Relaxed crystal structures

TlRhSn2S6 (C2/m), relaxed in r2SCAN+rVV10:
{"group": "C2/m", "cell": {"a": 6.279, "b": 10.911, "c": 7.707, "beta": 103.92}, "sites": [["Rh", "2a", 0, 0, 0], ["Sn", "4g", 0, 0.3346, 0], ["Tl", "2d", 0, 0.5, 0.5], ["S", "4i", 0.7458, 0, 0.1846], ["S", "8j", 0.2082, 0.1555, 0.1827]]}

PtSn2S6 (P-31m), relaxed in r2SCAN+rVV10:
{"group": "P-31m", "cell": {"a": 6.259, "c": 5.872}, "sites": [["Pt", "1a", 0, 0, 0], ["Sn", "2c", "1/3", "2/3", 0], ["S", "6k", 0.3109, 0, 0.2366]]}

TlSn2IrS6 (C2/m), relaxed in r2SCAN+rVV10:
{"group": "C2/m", "cell": {"a": 6.314, "b": 10.973, "c": 7.683, "beta": 104.08}, "sites": [["Ir", "2a", 0, 0, 0], ["Sn", "4g", 0, 0.3345, 0], ["Tl", "2d", 0, 0.5, 0.5], ["S", "4i", 0.7475, 0, 0.1837], ["S", "8j", 0.2071, 0.1545, 0.182]]}

TlSn2IrS6 (R-3), relaxed in r2SCAN+rVV10:
{"group": "R-3", "cell": {"a": 6.308, "c": 22.466}, "sites": [["Ir", "3a", 0, 0, 0], ["Sn", "6c", 0, 0, 0.3313], ["Tl", "3b", 0, 0, 0.5], ["S", "18f", 0.3065, -0.0017, 0.0609]]}

TlSn2IrS6 (P63/mcm), relaxed in r2SCAN:
{"group": "P6_3/mcm", "cell": {"a": 6.364, "c": 15.729}, "sites": [["Ir", "2b", 0, 0, 0], ["Sn", "4d", "1/3", "2/3", 0], ["Tl", "2a", 0, 0, 0.25], ["S", "12k", 0.3082, 0, 0.0857]]}

AgSn2IrS6 (C2/m), relaxed in r2SCAN+rVV10:
{"group": "C2/m", "cell": {"a": 6.293, "b": 10.952, "c": 6.58, "beta": 108.32}, "sites": [["Ir", "2a", 0, 0, 0], ["Sn", "4g", 0, 0.336, 0], ["Ag", "2d", 0, 0.5, 0.5], ["S", "4i", 0.7643, 0, 0.2227], ["S", "8j", 0.2278, 0.1528, 0.2187]]}

TlRhSn2S6 (Cmcm), relaxed in r2SCAN+rVV10:
{"group": "Cmcm", "cell": {"a": 10.906, "b": 6.282, "c": 14.981}, "sites": [["Rh", "4a", 0, 0, 0], ["Sn", "8e", 0.3349, 0, 0], ["Tl", "4c", 0, 0.3446, 0.25], ["S", "8f", 0, 0.6914, 0.0921], ["S", "16h", 0.1555, 0.1541, 0.0912]]}

TlRhSn2S6 (P-31m), relaxed in r2SCAN+rVV10:
{"group": "P-31m", "cell": {"a": 6.303, "c": 7.757}, "sites": [["Rh", "1a", 0, 0, 0], ["Sn", "2c", "1/3", "2/3", 0], ["Tl", "1b", 0, 0, 0.5], ["S", "6k", 0.3111, 0, 0.1755]]}
